Relaxed structures from a DFT study of Al in place of Zr paired with a vacancy of O at the 180° domain wall on (010) in polar orthorhombic (Pca21) ZrO2

They can include metastable forms and reference structures, such as a clean host or a free molecule. Learned potentials proposed many of the starting structures, and made any amorphous part.

The defect with the wall at one place (AlO175Zr87, charge +1), relaxed in r2SCAN+rVV10:
263
Lattice="5.0826 5.2714 0 -5.0826 5.2714 0 0.0003 -0.0006 55.8337" pbc="T T T"
O -1.271 1.608 0.064
O -3.81 6.394 0.058
O 1.273 6.394 0.058
O -1.27 6.88 0.064
Zr 0.037 2.693 1.26
Zr -2.517 5.294 1.259
Zr 2.565 5.294 1.259
Zr 0.037 7.965 1.26
O 1.291 1.663 2.526
O -1.259 3.702 2.53
O -3.799 4.265 2.532
O 1.284 4.265 2.532
O -1.252 6.305 2.532
O 3.83 6.305 2.532
O 1.291 6.934 2.526
O -1.259 8.974 2.53
Zr -2.537 2.675 3.81
Zr 2.545 2.675 3.81
Zr -0.008 5.272 3.809
Zr 5.074 5.272 3.809
O -1.244 1.573 5.004
O -3.783 6.36 4.998
O 1.3 6.36 4.998
O -1.244 6.845 5.004
O -1.16 4.17 5.145
O 3.922 4.17 5.145
O 1.382 3.761 5.151
O 1.382 9.032 5.151
Zr 0.088 2.534 6.285
Zr -2.46 5.389 6.285
Zr 2.623 5.389 6.285
Zr 0.088 7.806 6.285
O -0.723 0.752 7.322
O 1.817 1.889 7.324
O -0.723 6.023 7.322
O 1.817 7.16 7.324
O -0.77 3.398 7.913
O -3.31 4.512 7.913
O 1.773 4.512 7.913
O -0.77 8.67 7.913
Zr -2.516 2.782 8.966
Zr 2.566 2.782 8.966
Zr 0.024 5.127 8.963
Zr 0.024 10.398 8.963
O -1.234 1.433 9.985
O -3.774 6.471 9.985
O 1.308 6.471 9.985
O -1.234 6.704 9.985
O 1.315 3.839 10.337
O -1.225 4.064 10.337
O 3.857 4.064 10.337
O 1.315 9.111 10.337
Zr 0.034 2.478 11.335
Zr -2.509 5.421 11.337
Zr 2.574 5.421 11.337
Zr 0.034 7.749 11.335
O 1.846 1.917 12.356
O -0.694 5.977 12.356
O 4.389 5.977 12.356
O 1.847 7.189 12.356
O -0.687 3.335 13.04
O -3.227 4.557 13.041
O 1.856 4.557 13.041
O -0.686 8.606 13.041
Zr -2.505 2.782 14.032
Zr 2.577 2.782 14.032
Zr 0.035 5.106 14.03
Zr 0.035 10.378 14.03
O -1.237 1.416 15.059
O -3.778 6.468 15.06
O 1.305 6.468 15.06
O -1.237 6.687 15.059
O 1.32 3.822 15.411
O -1.221 4.061 15.412
O 3.862 4.061 15.412
O 1.319 9.093 15.411
Zr 0.024 2.476 16.4
Zr -2.519 5.403 16.403
Zr 2.564 5.403 16.403
Zr 0.024 7.747 16.4
O 1.76 1.851 17.486
O -0.78 6.026 17.486
O 4.302 6.026 17.486
O 1.76 7.122 17.485
O -0.711 3.366 18.072
O -3.251 4.508 18.074
O 1.832 4.508 18.073
O -0.711 8.638 18.072
Zr -2.446 2.727 19.079
Zr 0.089 5.137 19.08
Zr -2.446 7.998 19.079
Zr 0.089 10.409 19.08
O -1.179 1.491 20.249
O -1.179 6.763 20.249
O -3.721 6.364 20.254
O 1.362 6.364 20.253
O 1.323 3.687 20.394
O -1.216 4.167 20.401
O 3.867 4.167 20.401
O 1.323 8.958 20.394
Zr 0.016 2.574 21.55
Zr 0.016 7.845 21.55
Zr -2.538 5.266 21.552
Zr 2.544 5.267 21.551
O 1.271 1.554 22.866
O -1.193 3.593 22.883
O -3.736 4.226 22.879
O 1.347 4.225 22.877
O -1.268 6.264 22.863
O 3.814 6.264 22.864
O 1.271 6.825 22.864
O -1.192 8.864 22.884
Zr 0.028 5.222 24.1
Zr -2.501 7.851 24.098
Zr 2.581 7.85 24.099
Zr 0.027 10.494 24.102
O 1.273 3.64 25.333
O -1.266 4.143 25.339
O 3.817 4.144 25.342
O 1.272 8.912 25.335
O -1.41 1.474 25.489
O -3.953 6.308 25.5
O 1.13 6.31 25.497
O -1.41 6.745 25.488
Zr -0.077 2.677 26.585
Zr -2.623 5.098 26.584
Zr 2.456 5.099 26.586
Zr -0.08 7.947 26.584
O -1.8 3.324 27.669
O 0.738 4.443 27.664
O -1.799 8.599 27.669
O 0.751 9.704 27.677
O 0.741 1.803 28.249
O -1.8 5.959 28.243
O 3.28 5.962 28.248
O 0.738 7.075 28.25
Zr -0.057 0.067 29.262
Zr -0.06 5.338 29.266
Zr -2.596 7.695 29.262
Zr 2.476 7.702 29.26
O 1.21 3.758 30.32
O -1.336 4.003 30.334
O 3.757 4.006 30.332
O 1.198 9.022 30.355
O -3.916 6.381 30.679
O 1.167 6.39 30.68
O -1.367 6.644 30.659
O 3.708 6.639 30.663
Zr -0.082 2.703 31.633
Zr 2.48 5.056 31.634
Zr -2.616 5.038 31.661
Zr -0.077 7.971 31.654
O -1.856 3.277 32.726
O 0.719 4.44 32.699
O -1.854 8.58 32.699
O 0.722 9.697 32.811
O 0.629 1.826 33.349
O -1.872 5.928 33.319
O 3.166 5.934 33.381
O 0.637 7.123 33.393
Zr -0.068 5.308 34.304
Zr -2.694 7.704 34.289
Zr 4.939 5.35 34.373
Zr 2.406 7.693 34.373
O -1.374 4.003 35.347
O 1.145 3.704 35.423
O 3.695 3.993 35.401
O -1.417 6.607 35.628
O -3.943 6.349 35.749
O 1.125 6.321 35.734
O 3.674 6.672 35.748
O 1.146 9.021 35.727
Zr -2.51 5.104 36.655
Zr -0.231 7.82 36.715
Zr -0.1 2.68 36.785
Zr 2.474 5.078 36.815
O -1.87 3.415 37.768
O 0.719 4.411 37.833
O -1.812 8.634 37.799
O -1.695 6.061 38.247
O 0.684 1.547 38.381
O 3.305 6 38.429
O 0.753 7.274 38.361
Zr -2.684 7.696 39.419
Zr -0.018 5.46 39.453
Zr 2.472 7.833 39.47
Al -0.344 0.546 39.681
O 1.285 3.843 40.426
O -1.279 4.182 40.425
O 3.933 4.334 40.448
O 1.305 9.102 40.474
O -1.368 6.808 40.711
O 1.11 1.202 40.772
O -1.348 1.589 40.8
O 1.203 6.498 40.767
Zr -2.619 5.181 41.8
Zr 2.543 5.186 41.817
Zr -0.04 8.17 41.778
Zr -0.014 2.888 41.866
O -1.825 3.434 42.805
O 3.222 3.411 42.757
O -4.373 4.613 42.828
O 0.714 4.632 42.792
O -1.819 6.069 43.449
O 0.733 1.983 43.489
O 3.281 6.066 43.468
O 0.722 7.265 43.453
Zr -0.002 0.228 44.528
Zr -0.013 5.511 44.497
Zr -2.54 7.819 44.507
Zr 2.523 7.824 44.502
O 1.246 3.921 45.471
O -1.296 4.131 45.477
O 3.786 4.123 45.469
O 1.246 9.189 45.491
O 1.258 6.559 45.846
O -1.279 6.758 45.847
O -1.283 1.488 45.853
O -3.814 6.564 45.86
Zr -0.009 2.868 46.866
Zr -2.548 5.176 46.871
Zr 2.527 5.18 46.865
Zr -0.011 8.133 46.875
O 3.24 3.404 47.847
O 0.701 4.638 47.849
O -1.839 3.405 47.853
O -4.382 4.636 47.853
O 0.705 1.996 48.546
O -1.83 6.047 48.545
O 3.246 6.042 48.546
O 0.709 7.264 48.547
Zr -0.013 0.22 49.566
Zr -0.011 5.489 49.568
Zr -2.554 7.816 49.565
Zr 2.532 7.815 49.566
O 1.246 3.905 50.558
O -1.294 4.126 50.558
O 3.788 4.125 50.556
O 1.247 9.175 50.558
O -1.284 1.494 50.913
O -3.824 6.536 50.911
O 1.258 6.535 50.913
O -1.284 6.765 50.912
Zr -0.001 2.84 51.938
Zr -2.544 5.184 51.935
Zr 2.539 5.184 51.935
Zr -0.001 8.112 51.937
O -1.754 3.452 52.981
O 3.329 3.452 52.98
O -4.294 4.571 52.98
O 0.789 4.57 52.981
O 0.748 1.944 53.575
O -1.792 6.077 53.573
O 3.29 6.077 53.573
O 0.747 7.216 53.575
Zr -0.062 0.161 54.617
Zr 2.485 2.578 54.617
Zr -0.062 5.433 54.616
Zr 2.485 7.849 54.617
O 1.181 3.796 55.75
O -1.361 4.207 55.743
O 3.721 4.207 55.743
O 1.181 9.067 55.75

The defect with the wall at one place (AlO175Zr87, charge +1), relaxed in r2SCAN+rVV10:
263
Lattice="5.0826 5.2714 0 -5.0826 5.2714 0 0.0003 -0.0006 55.8337" pbc="T T T"
O -1.331 1.57 0.084
O -3.874 6.356 0.087
O 1.209 6.357 0.088
O -1.331 6.841 0.084
Zr -0.021 2.673 1.252
Zr -2.556 5.26 1.253
Zr 2.527 5.261 1.253
Zr -0.021 7.944 1.252
O 1.205 1.651 2.568
O -1.281 3.692 2.557
O -3.823 4.251 2.557
O 1.259 4.251 2.556
O -1.335 6.292 2.565
O 3.747 6.292 2.566
O 1.205 6.923 2.569
O -1.281 8.964 2.558
Zr 2.502 2.664 3.803
Zr -0.032 5.288 3.804
Zr 5.05 5.287 3.804
Zr 2.503 7.936 3.803
O -1.27 1.594 5.028
O -3.813 6.367 5.03
O 1.269 6.367 5.031
O -1.271 6.865 5.027
O 1.398 3.767 5.183
O -1.143 4.194 5.186
O 3.941 4.194 5.189
O 1.398 9.039 5.184
Zr 0.079 2.556 6.288
Zr -2.46 5.41 6.286
Zr 2.622 5.41 6.289
Zr 0.078 7.827 6.288
O -0.73 0.784 7.359
O 1.812 1.915 7.356
O -0.732 6.056 7.356
O 1.812 7.187 7.356
O -0.74 3.425 7.947
O -3.282 4.546 7.949
O 1.803 4.547 7.948
O -0.737 8.692 7.953
Zr -2.492 2.817 8.969
Zr 2.594 2.807 8.971
Zr 0.05 5.164 8.97
Zr 0.054 10.432 8.971
O -1.208 1.471 10.024
O -3.749 6.498 10.02
O 1.331 6.515 10.019
O -1.211 6.739 10.026
O -3.72 3.874 10.384
O 1.359 3.878 10.366
O -1.184 4.106 10.364
O 3.902 4.107 10.376
Zr 0.073 2.523 11.343
Zr 2.615 5.475 11.329
Zr -2.469 5.455 11.359
Zr 0.07 7.79 11.357
O -0.67 0.759 12.416
O -0.651 6.014 12.387
O -3.186 7.229 12.371
O 1.889 7.229 12.41
O -0.633 3.364 13.06
O -3.175 4.596 13.121
O 1.918 4.599 13.054
O -0.612 8.649 13.089
Zr 2.608 2.861 14.027
Zr 0.143 5.158 14.029
Zr -2.441 2.833 14.073
Zr 0.083 10.437 14.052
O -3.723 6.562 15.031
O 1.375 6.532 15.104
O -1.187 6.753 15.063
O -1.169 1.495 15.191
O -1.128 4.14 15.37
O 3.909 4.142 15.429
O 1.379 3.858 15.451
O -3.673 3.948 15.592
Zr -2.367 5.545 16.258
Zr 0.072 2.515 16.504
Zr 2.638 5.458 16.491
Zr 0.048 7.841 16.475
O -0.742 6.109 17.476
O -3.262 7.05 17.477
O 1.775 7.245 17.495
O -0.747 0.8 17.697
O -1.04 3.542 17.965
O 1.667 4.473 18.028
O -0.721 8.804 18.094
Zr 2.576 2.806 19.098
Zr -0.042 5.091 19.128
Zr -2.485 2.62 19.199
Al 4.874 5.16 19.279
O -3.94 6.332 20.021
O 1.247 6.39 20.122
O -1.309 6.694 20.09
O 1.224 9.117 20.124
O -1.294 1.363 20.192
O 1.262 3.766 20.431
O 3.819 4.104 20.446
O -1.288 4.006 20.469
Zr -2.622 5.393 21.407
Zr -0.009 2.421 21.509
Zr 2.503 5.359 21.52
Zr -0.016 7.749 21.46
O 1.794 1.879 22.424
O -0.761 5.964 22.429
O 1.788 7.197 22.417
O 4.295 5.959 22.518
O -3.382 4.485 23.041
O -0.778 3.319 23.149
O -0.814 8.589 23.113
O 1.734 4.508 23.153
Zr 2.477 2.75 24.182
Zr -2.589 2.753 24.166
Zr -0.078 5.092 24.158
Zr -0.062 10.337 24.183
O -3.847 6.443 25.123
O 1.233 6.452 25.123
O -1.31 6.663 25.141
O -1.315 1.39 25.156
O 1.207 3.819 25.521
O -1.339 4.027 25.504
O 3.748 4.009 25.511
O 1.218 9.086 25.493
Zr -0.058 2.444 26.539
Zr -2.596 5.397 26.541
Zr 2.479 5.396 26.534
Zr -0.051 7.711 26.538
O 1.771 1.897 27.512
O -0.768 5.939 27.512
O 4.314 5.934 27.515
O 1.771 7.168 27.512
O -0.784 3.314 28.204
O -3.325 4.522 28.202
O 1.763 4.528 28.21
O -0.778 8.579 28.207
Zr -2.599 2.755 29.238
Zr 2.485 2.756 29.235
Zr -0.055 5.084 29.238
Zr -0.058 10.355 29.236
O -1.31 1.398 30.223
O -3.851 6.443 30.221
O 1.231 6.444 30.223
O -1.309 6.669 30.223
O 1.214 3.805 30.576
O -1.328 4.036 30.573
O 3.755 4.036 30.575
O 1.215 9.076 30.575
Zr -0.064 2.458 31.612
Zr -2.605 5.385 31.61
Zr 2.478 5.385 31.611
Zr -0.065 7.73 31.612
O 1.689 1.847 32.648
O -0.853 5.997 32.648
O 4.23 5.997 32.648
O 1.689 7.118 32.648
O -0.819 3.356 33.24
O -3.361 4.49 33.239
O 1.721 4.49 33.24
O -0.819 8.627 33.24
Zr -2.551 2.716 34.294
Zr 2.532 2.715 34.294
Zr -0.006 5.135 34.293
Zr -0.006 10.406 34.294
O -1.239 1.501 35.417
O -3.78 6.354 35.414
O 1.303 6.354 35.414
O -1.239 6.772 35.417
O 1.198 3.683 35.565
O -1.344 4.172 35.561
O 3.738 4.172 35.562
O 1.198 8.954 35.565
Zr -0.101 2.599 36.775
Zr -2.636 5.264 36.774
Zr 2.447 5.264 36.774
Zr -0.1 7.87 36.775
O 1.198 1.583 38.038
O -1.372 3.621 38.028
O -3.912 4.251 38.032
O 1.171 4.251 38.032
O -1.344 6.288 38.038
O 3.739 6.288 38.038
O 1.198 6.855 38.038
O -1.372 8.892 38.029
Zr 2.479 2.599 39.328
Zr -0.056 5.283 39.327
Zr 5.026 5.283 39.327
Zr 2.479 7.871 39.328
O 1.182 3.703 40.511
O -1.36 4.185 40.507
O 3.722 4.185 40.508
O 1.182 8.975 40.511
O -1.429 1.513 40.656
O -3.97 6.376 40.653
O 1.112 6.376 40.653
O -1.429 6.784 40.656
Zr -0.139 2.738 41.804
Zr -2.677 5.155 41.804
Zr 2.405 5.155 41.804
Zr -0.139 8.009 41.804
O -1.869 3.381 42.835
O 3.214 3.381 42.835
O 0.672 4.517 42.834
O 0.672 9.788 42.834
O 0.729 1.868 43.422
O -1.813 6.031 43.421
O 3.27 6.031 43.421
O 0.729 7.139 43.422
Zr -0.067 0.142 44.484
Zr -0.067 5.413 44.484
Zr -2.609 7.758 44.486
Zr 2.473 7.758 44.486
O 1.188 3.833 45.499
O -1.353 4.069 45.499
O 3.729 4.069 45.499
O 1.188 9.104 45.499
O -1.354 1.428 45.849
O -3.895 6.474 45.849
O 1.188 6.474 45.849
O -1.354 6.7 45.849
Zr -0.073 2.788 46.859
Zr -2.614 5.116 46.86
Zr 2.469 5.116 46.86
Zr -0.073 8.059 46.859
O -1.884 3.347 47.872
O 3.198 3.347 47.872
O 0.656 4.559 47.872
O 0.657 9.83 47.872
O 0.657 1.927 48.555
O -1.885 5.98 48.555
O 3.198 5.98 48.555
O 0.657 7.198 48.555
Zr -0.066 0.156 49.556
Zr -0.066 5.428 49.556
Zr -2.608 7.752 49.557
Zr 2.475 7.752 49.557
O 1.204 3.844 50.578
O -1.337 4.067 50.578
O 3.745 4.067 50.579
O 1.204 9.116 50.578
O -1.345 1.44 50.928
O -3.887 6.471 50.929
O 1.196 6.471 50.929
O -1.345 6.711 50.928
Zr -0.05 2.783 51.93
Zr -2.591 5.13 51.931
Zr 2.492 5.13 51.931
Zr -0.05 8.055 51.93
O -1.787 3.407 53.005
O -4.329 4.507 53.006
O 0.754 4.507 53.005
O -1.787 8.678 53.005
O 0.696 1.892 53.592
O -1.846 6.023 53.593
O 3.237 6.022 53.593
O 0.696 7.164 53.592
Zr -0.106 0.119 54.612
Zr 2.432 2.53 54.611
Zr -0.106 5.39 54.611
Zr 2.432 7.801 54.611
O 1.158 3.76 55.772
O -1.383 4.164 55.775
O 3.7 4.163 55.776
O 1.157 9.032 55.773

The defect with the wall at one place (AlO175Zr87, charge +1), relaxed in r2SCAN+rVV10:
263
Lattice="5.0826 5.2714 0 -5.0826 5.2714 0 0.0003 -0.0006 55.8337" pbc="T T T"
O -1.293 1.577 0.067
O -3.831 6.363 0.056
O 1.252 6.363 0.056
O -1.293 6.848 0.067
Zr 0.02 2.659 1.255
Zr -2.542 5.256 1.252
Zr 2.541 5.256 1.252
Zr 0.02 7.931 1.255
O 1.259 1.621 2.533
O -1.276 3.658 2.534
O -3.815 4.224 2.537
O 1.268 4.224 2.537
O -1.286 6.261 2.543
O 3.796 6.261 2.543
O 1.259 6.892 2.533
O -1.276 8.93 2.534
Zr 2.529 2.624 3.809
Zr -0.033 5.226 3.806
Zr 2.529 7.895 3.809
Zr -0.033 10.498 3.806
O -1.266 1.521 5.016
O -3.804 6.304 5.005
O 1.278 6.304 5.005
O -1.266 6.792 5.016
O 1.372 3.703 5.163
O -1.172 4.119 5.152
O 3.911 4.119 5.152
O 1.372 8.975 5.163
Zr 0.073 2.478 6.289
Zr -2.479 5.332 6.289
Zr 2.604 5.332 6.289
Zr 0.073 7.75 6.289
O -0.741 5.964 7.334
O 4.342 5.964 7.334
O -3.285 7.1 7.337
O 1.798 7.1 7.337
O -0.781 3.336 7.928
O -3.32 4.454 7.928
O 1.763 4.454 7.928
O -0.781 8.608 7.928
Zr -2.529 2.721 8.975
Zr 2.554 2.721 8.975
Zr 0.011 5.066 8.97
Zr 0.011 10.337 8.97
O -1.248 1.37 10.003
O -3.788 6.409 10.002
O 1.294 6.409 10.002
O -1.248 6.641 10.003
O 1.305 3.777 10.355
O -1.235 4.001 10.354
O 3.848 4.001 10.354
O 1.306 9.048 10.355
Zr 0.023 2.413 11.347
Zr -2.52 5.358 11.35
Zr 2.562 5.358 11.35
Zr 0.023 7.684 11.347
O -0.697 5.908 12.37
O 4.386 5.908 12.371
O -3.24 7.128 12.371
O 1.843 7.129 12.371
O -0.692 3.264 13.067
O -3.232 4.496 13.068
O 1.851 4.496 13.068
O -0.692 8.536 13.068
Zr 0.02 5.035 14.048
Zr 0.019 10.306 14.048
Zr -2.52 2.72 14.051
Zr 2.562 2.72 14.05
O -1.251 1.336 15.069
O -3.792 6.412 15.067
O 1.29 6.413 15.068
O -1.253 6.607 15.068
O 1.306 3.772 15.446
O -1.234 3.975 15.446
O 1.306 9.044 15.447
O -1.234 9.246 15.448
Zr 0.02 2.394 16.412
Zr -2.523 5.348 16.413
Zr 2.56 5.347 16.415
Zr 0.02 7.665 16.412
O -0.697 5.894 17.443
O 4.387 5.895 17.448
O -3.238 7.113 17.444
O 1.843 7.112 17.447
O -0.678 3.249 18.142
O -3.218 4.482 18.146
O 1.868 4.486 18.145
O -0.673 8.513 18.149
Zr -2.508 2.711 19.114
Zr 2.578 2.698 19.118
Zr 0.033 5.024 19.112
Zr 0.035 10.291 19.114
O -3.783 6.382 20.144
O -1.243 1.333 20.156
O 1.301 6.401 20.155
O -1.247 6.595 20.158
O 1.321 3.75 20.504
O -1.218 3.974 20.509
O 1.328 9.016 20.535
O -1.217 9.246 20.52
Zr 0.026 2.401 21.482
Zr -2.518 5.318 21.494
Zr 2.569 5.343 21.462
Zr 0.027 7.657 21.502
O -0.749 5.897 22.549
O -3.285 7.048 22.527
O 4.317 5.921 22.576
O 1.785 7.038 22.622
O 1.848 4.415 23.141
O -0.698 3.218 23.193
O -3.236 4.417 23.245
O -0.665 8.509 23.201
Zr 0.156 5.074 24.147
Zr -2.462 2.685 24.245
Zr 2.574 2.696 24.15
Zr 0.087 10.348 24.16
O -3.75 6.39 25.209
O -1.24 6.665 25.292
O -1.17 4.13 25.42
O 3.854 4.118 25.43
O 1.334 6.355 25.36
O -1.235 1.441 25.501
O 1.343 3.675 25.526
O 1.358 9.024 25.775
Zr -2.446 5.363 26.497
Zr -0.063 7.729 26.597
Zr -0.015 2.595 26.706
Zr 2.664 5.221 26.734
O 1.46 1.53 27.76
O -1.574 3.587 27.794
O -1.115 6.217 27.834
O -1.335 8.808 27.803
O 1.195 4.253 27.958
O 1.34 6.944 27.958
O 3.987 6.202 28.171
Zr 2.484 2.663 29.169
Zr -2.489 2.596 29.3
Zr 0.074 5.401 29.268
Al -0.237 0.299 29.674
O 1.166 9.194 30.044
O -1.282 4.232 30.327
O 3.77 4.294 30.337
O 1.115 1.253 30.447
O 1.264 3.826 30.404
O -1.369 6.848 30.474
O 1.199 6.545 30.574
O -1.349 1.516 30.671
Zr -2.628 5.268 31.599
Zr -0.067 8.162 31.587
Zr -0.068 2.871 31.71
Zr 2.464 5.202 31.724
O -1.913 3.447 32.61
O 3.245 3.429 32.648
O -4.414 4.658 32.554
O 0.671 4.627 32.685
O 0.74 1.966 33.293
O -1.83 6.09 33.255
O 3.265 6.084 33.338
O 0.71 7.272 33.261
Zr -0.021 0.224 34.348
Zr 2.503 7.842 34.339
Zr -0.04 5.531 34.359
Zr -2.562 7.837 34.357
O 1.22 3.926 35.32
O -1.327 4.147 35.308
O 3.763 4.143 35.323
O 1.21 9.204 35.301
O 1.243 1.292 35.684
O -1.293 1.498 35.688
O 1.239 6.582 35.685
O -1.305 6.774 35.683
Zr -0.034 2.873 36.715
Zr -2.577 5.188 36.72
Zr 2.506 5.194 36.715
Zr -0.035 8.152 36.725
O -1.874 3.407 37.683
O 3.213 3.412 37.688
O -4.409 4.65 37.685
O 0.669 4.655 37.685
O 0.691 2.002 38.389
O -1.848 6.055 38.387
O 3.231 6.052 38.392
O 0.689 7.277 38.393
Zr -0.022 0.233 39.423
Zr -0.02 5.503 39.422
Zr -2.562 7.819 39.42
Zr 2.521 7.819 39.42
O 1.233 3.924 40.384
O -1.308 4.121 40.383
O 3.775 4.122 40.385
O 1.232 9.196 40.383
O -1.291 1.481 40.767
O -3.833 6.563 40.766
O 1.251 6.564 40.767
O -1.292 6.752 40.766
Zr -0.022 2.864 41.785
Zr -2.565 5.174 41.781
Zr 2.518 5.174 41.782
Zr -0.022 8.135 41.784
O -1.864 3.394 42.756
O 3.219 3.394 42.757
O -4.403 4.638 42.757
O 0.679 4.638 42.757
O 0.69 1.993 43.467
O -1.85 6.035 43.466
O 3.233 6.035 43.467
O 0.689 7.265 43.467
Zr -0.018 0.218 44.487
Zr -0.018 5.49 44.487
Zr -2.558 7.804 44.485
Zr 2.525 7.804 44.485
O 1.239 3.91 45.458
O -1.301 4.107 45.459
O 3.782 4.107 45.459
O 1.239 9.181 45.459
O -1.291 1.468 45.84
O -3.831 6.547 45.839
O 1.252 6.547 45.839
O -1.291 6.74 45.84
Zr -0.017 2.848 46.849
Zr -2.56 5.161 46.847
Zr 2.523 5.161 46.847
Zr -0.017 8.119 46.85
O -1.849 3.387 47.837
O 3.233 3.387 47.837
O -4.389 4.617 47.838
O 0.693 4.617 47.838
O 0.692 1.976 48.536
O -1.847 6.023 48.535
O 3.236 6.023 48.535
O 0.692 7.247 48.536
Zr -2.565 7.794 49.548
Zr 2.518 7.794 49.548
Zr -0.025 0.198 49.55
Zr -0.026 5.47 49.55
O 1.235 3.882 50.551
O -1.305 4.104 50.55
O 3.777 4.104 50.55
O 1.235 9.153 50.551
O -1.3 1.473 50.904
O -3.84 6.512 50.903
O 1.242 6.512 50.903
O -1.3 6.745 50.904
Zr -0.014 2.816 51.927
Zr -2.557 5.161 51.922
Zr 2.525 5.161 51.922
Zr -0.014 8.088 51.927
O -1.764 3.43 52.978
O -4.303 4.544 52.978
O 0.779 4.544 52.978
O -1.764 8.701 52.978
O 0.731 1.919 53.571
O -1.808 6.052 53.568
O 3.275 6.052 53.568
O 0.731 7.191 53.571
Zr -0.081 0.133 54.607
Zr -0.081 5.404 54.607
Zr -2.612 7.82 54.608
Zr 2.47 7.82 54.608
O -1.373 4.177 55.743
O 3.71 4.177 55.743
O 1.17 3.765 55.754
O 1.17 9.036 55.754
